Relaxed surfaces of La6RhO12 (R-3)

Miller indices refer to the conventional cell with roughly a = 10.3 Å, c = 10.0 Å. A slab's termination, or an adsorbate's site, needn't be the most stable one. Unless it was free, the lattice is the bulk crystal's, which may come from another functional.

A (21-31) slab (24 La, 48 O and 4 Rh atoms, net moment 12 μB), relaxed in r2SCAN:
76
Lattice="6.7994 0 0 -2.9429 13.9936 0 0 0 27.7755" pbc="T T F"
O 3.771 2.066 8.12
O 0.261 0.221 8.205
O 0.553 11.915 8.207
O 0.218 4.021 8.394
La 1.774 13.973 8.742
O 4.418 9.792 8.775
La 1.584 2.085 8.858
O -0.078 8.368 8.92
La 1.806 10.215 8.977
La 1.193 5.924 9.144
La -1.638 12.361 9.098
La 4.929 3.69 9.314
Rh 4.934 8.118 9.431
O 3.028 7.698 9.486
O 5.412 6.26 9.706
O 2.691 4.197 9.797
O 2.832 12.116 9.835
O 2.584 0.195 10.002
O 5.579 1.622 10.552
O 1.458 10.064 11.222
O 4.97 8.467 11.251
O 1.25 6.031 11.405
O -1.706 12.034 11.493
O 5.247 3.953 11.834
O 0.883 2.478 12.001
La 2.49 8.071 12.055
La 2.71 4.191 12.196
La 2.819 11.913 12.226
La 2.149 0.106 12.308
Rh 5.834 2.098 12.368
La -0.882 6.317 12.353
La -0.607 10.281 12.564
O 3.888 1.855 12.768
O 6.358 0.306 12.869
O 3.647 6.304 13.062
O 0.67 12.242 13.066
O 0.447 8.203 13.232
O 3.673 9.815 13.489
O 6.002 2.543 14.286
O 2.429 4.154 14.543
O 2.205 0.116 14.709
O -0.772 6.053 14.713
O 3.317 12.051 14.906
O -1.012 10.502 15.008
La 3.483 2.076 15.211
La 3.758 6.041 15.423
Rh 3.841 10.259 15.408
La 0.057 0.445 15.549
La 0.727 12.251 15.468
La 0.165 8.166 15.58
La 0.386 4.286 15.721
O 1.992 9.879 15.774
O 4.428 8.404 15.942
O 4.582 0.323 16.282
O 1.625 6.326 16.371
O 4.705 3.89 16.524
O 1.417 2.293 16.553
O 4.096 10.736 17.224
O 0.291 12.162 17.774
O 0.044 0.241 17.941
O 0.184 8.16 17.978
O 4.263 6.098 18.07
Rh 4.741 4.239 18.344
O -0.153 4.659 18.29
La 4.746 8.667 18.461
La 1.682 6.434 18.631
La 1.571 13.99 18.678
La 1.07 2.143 18.799
O 2.954 3.99 18.855
La 1.292 10.272 18.917
O 5.257 2.565 19
La -1.842 12.378 19.034
O 2.657 8.337 19.381
O 2.323 0.443 19.568
O 2.615 12.136 19.57
O -0.896 10.292 19.655

A (0001) slab (24 La, 48 O and 4 Rh atoms, net moment 12 μB), relaxed in r2SCAN:
76
Lattice="10.2861 0 0 5.1431 8.908 0 0 0 27.6789" pbc="T T F"
O 8.669 0.389 7.99
O 1.146 1.206 7.99
O 5.614 7.313 7.99
O 8.974 4.325 8.237
O 12.339 5.609 8.237
O 9.545 7.882 8.237
La 11.113 3.685 8.726
La 7.921 6.35 8.726
La 11.825 7.781 8.726
Rh 0 0 8.891
La 3.506 0.991 9.118
La 7.675 2.541 9.118
La 4.248 5.377 9.118
O 5.936 0.999 9.513
O 3.041 3.268 9.513
O 6.453 4.641 9.513
O 9.811 1.662 10.011
O 14.227 7.665 10.011
O 6.82 8.489 10.011
O 10.812 4.359 11.118
O 8.655 6.273 11.118
O 11.392 7.184 11.118
O 3.786 1.252 11.452
O 7.309 2.653 11.452
O 4.334 5.004 11.452
La 5.982 0.702 11.979
La 2.76 3.376 11.979
La 6.687 4.83 11.979
Rh 10.286 5.939 12.193
La 9.496 2.291 12.358
La 13.84 7.078 12.358
La 7.522 8.447 12.358
O 8.125 0.366 12.896
O 1.397 1.688 12.896
O 5.906 6.854 12.896
O 9.163 4.742 13.237
O 11.884 5.564 13.237
O 9.811 7.51 13.237
O 5.618 1.398 14.442
O 3.545 3.344 14.442
O 6.266 4.166 14.442
O 9.523 2.054 14.783
O 14.032 7.22 14.783
O 7.304 8.542 14.783
La 7.907 0.461 15.321
La 1.589 1.83 15.321
La 5.933 6.617 15.321
Rh 5.143 2.969 15.486
La 8.742 4.078 15.7
La 12.669 5.532 15.7
La 9.447 8.206 15.7
O 11.095 3.904 16.227
O 8.12 6.255 16.227
O 11.643 7.656 16.227
O 4.038 1.724 16.561
O 6.774 2.635 16.561
O 4.617 4.549 16.561
O 8.609 0.419 17.668
O 1.202 1.243 17.668
O 5.619 7.246 17.668
O 8.976 4.267 18.166
O 12.389 5.64 18.166
O 9.494 7.909 18.166
La 11.181 3.532 18.561
La 7.754 6.367 18.561
La 11.923 7.917 18.561
Rh 0 0 18.788
La 3.604 1.127 18.953
La 7.508 2.558 18.953
La 4.317 5.223 18.953
O 5.884 1.026 19.442
O 3.09 3.299 19.442
O 6.455 4.583 19.442
O 9.815 1.595 19.689
O 14.283 7.702 19.689
O 6.76 8.519 19.689

A (31-42) slab (30 La, 60 O and 5 Rh atoms, net moment 13 μB), relaxed in r2SCAN with the first 38 atoms held:
95
Lattice="6.7994 0 0 2.8756 20.1719 0 0 0 27.2972" pbc="T T F"
O 2.69 11.45 11.75
La 5.177 15.401 11.799
La 8.613 17.084 11.844
O 0.916 1.478 12.173
O 5.017 7.593 12.244
O 6.236 13.31 12.169
La 4.999 19.2 12.226
O 5.279 2.984 12.298
O 1.276 5.088 12.366
Rh 5.818 1.109 12.507
O 6.438 17.302 12.649
O 9.233 19.407 12.716
O 3.921 0.74 12.841
La 2.714 3.19 12.788
O 1.477 9.08 12.845
O 2.696 14.798 12.77
La 5.899 5.306 13.17
La 2.536 6.989 13.215
O 5.023 10.94 13.265
O 3.671 5.095 13.962
La 6.158 9.047 14.012
La 2.795 10.73 14.056
O 7.217 6.956 14.381
La 5.98 12.846 14.438
O 4.773 15.296 14.386
O 5.998 1.238 14.456
O 9.136 16.801 14.51
O 5.132 18.906 14.578
Rh 2.876 14.927 14.719
O 7.419 10.948 14.861
O 3.415 13.052 14.928
O 3.677 8.443 14.982
La 6.571 17.008 15
O 2.458 2.726 15.057
O 7.778 14.558 15.053
La 3.517 0.634 15.427
La 2.956 19.124 15.382
O 6.004 4.586 15.477
O 2.926 16.249 7.431
O 6.233 17.952 7.796
O 3.019 20.157 8.215
La 7.503 16.274 8.314
O 3.607 1.813 8.445
La 4.004 18.187 8.746
La 7.456 19.877 8.7
O 6.973 3.676 8.988
La 1.433 1.645 9.333
O 8.474 17.866 9.575
La 4.838 3.221 9.766
La 1.158 5.394 10.019
O 6.649 7.893 9.989
O 5.369 19.781 9.987
O 4.27 9.276 10.065
O 7.259 11.402 10.061
O 2.642 3.651 10.439
Rh 4.857 7.531 10.427
O 3.952 13.689 10.376
O 7.299 15.425 10.437
O 5.374 5.661 10.503
O 5.589 1.003 10.622
O 2.942 7.09 10.618
La 1.712 9.646 10.558
La 5.014 11.751 10.926
La 8.463 13.367 11.007
O 4.052 17.316 11.028
La 0.402 2.738 16.242
O 7.507 18.92 16.174
La 3.683 4.501 16.255
O 3.095 15.061 16.613
O 1.482 0.59 16.74
La 6.934 6.482 16.667
O 5.748 8.964 16.659
O 3.279 10.431 16.658
Rh 3.843 8.534 16.805
O 6.066 12.419 16.812
O 1.531 4.759 17.01
O 4.468 6.697 17.038
O 4.702 2.264 17.135
La 7.568 10.683 17.208
O 6.161 16.488 17.248
O 2.095 8.158 17.301
La 3.849 12.841 17.447
O 3.003 18.433 17.705
La 7.235 14.411 17.911
O 8.52 12.416 18.255
La 4.05 16.391 18.527
La 7.459 18.043 18.454
O 6.81 2.301 18.704
O 5.056 14.295 18.777
La 3.962 20.082 18.88
Rh 5.015 1.922 18.956
O 8.505 16.107 19.023
O 5.356 0.175 19.332
O 5.274 18.385 19.408
O 4.006 2.844 19.958

A (10-10) slab (24 La, 48 O and 4 Rh atoms, net moment 12 μB), relaxed in r2SCAN:
76
Lattice="9.9336 0 0 0 10.2861 0 0 0 27.3158" pbc="T T F"
O 3.974 1.567 8.035
La 6.163 1.566 8.034
O 7.433 4.003 8.133
O 5.662 9.622 8.201
O 0.906 9.65 8.211
La 3.285 9.595 8.605
La 0.281 7.543 8.788
O 2.582 7.416 8.886
O 7.742 6.564 8.972
Rh 6.768 5.022 9.471
O 0.865 2.973 9.582
La 9.83 0.843 9.795
O 7.338 0.877 9.843
La 3.139 2.707 9.841
O 5.534 3.511 9.777
La 6.727 8.674 10.076
O 9.155 8.868 10.378
O 5.606 6.252 10.471
O 2.247 0.497 10.633
O 0.735 6.516 10.862
O 7.696 4.59 11.023
La 3.167 6.736 11.029
O 4.351 9.183 10.967
O 2.622 4.421 11.305
La 0.243 4.274 11.412
La 6.773 2.287 11.746
O 4.353 1.612 11.842
O 9.191 2.107 11.8
Rh 3.305 10.256 12.23
O 7.248 8.179 12.392
La 9.697 7.909 12.515
O 2.236 8.682 12.548
La 6.441 5.998 12.915
O 4.044 5.973 13.159
La 3.511 3.616 13.35
O 2.271 1.127 13.41
O 5.92 3.772 13.427
O 8.887 5.673 13.543
O 4.358 9.756 13.773
O 7.325 1.371 13.889
O 1.04 4.016 13.906
La 9.734 1.527 13.966
O 9.201 9.457 14.157
La 6.804 9.431 14.4
O 1.076 6.748 14.768
La 3.548 7.52 14.801
O 5.997 7.25 14.924
Rh 0.006 5.173 15.086
O 4.054 3.036 15.516
O 8.891 3.531 15.474
La 6.472 2.856 15.57
La 3.068 0.87 15.904
O 0.689 0.722 16.011
O 5.549 0.553 16.293
O 8.894 6.246 16.349
La 0.144 8.693 16.287
O 2.576 8.913 16.454
O 1.064 4.646 16.683
O 7.639 9.177 16.844
O 4.089 6.561 16.938
La 6.518 6.755 17.239
O 7.711 1.632 17.539
La 0.172 2.436 17.474
La 3.415 4.3 17.521
O 5.907 4.266 17.473
O 2.446 2.17 17.734
Rh 6.477 0.121 17.844
O 5.502 8.865 18.344
O 0.729 8.014 18.43
La 3.031 7.886 18.528
La 0.026 5.834 18.711
O 2.406 5.779 19.105
O 7.583 5.807 19.115
O 5.812 1.14 19.182
La 7.082 3.577 19.281
O 9.27 3.576 19.281
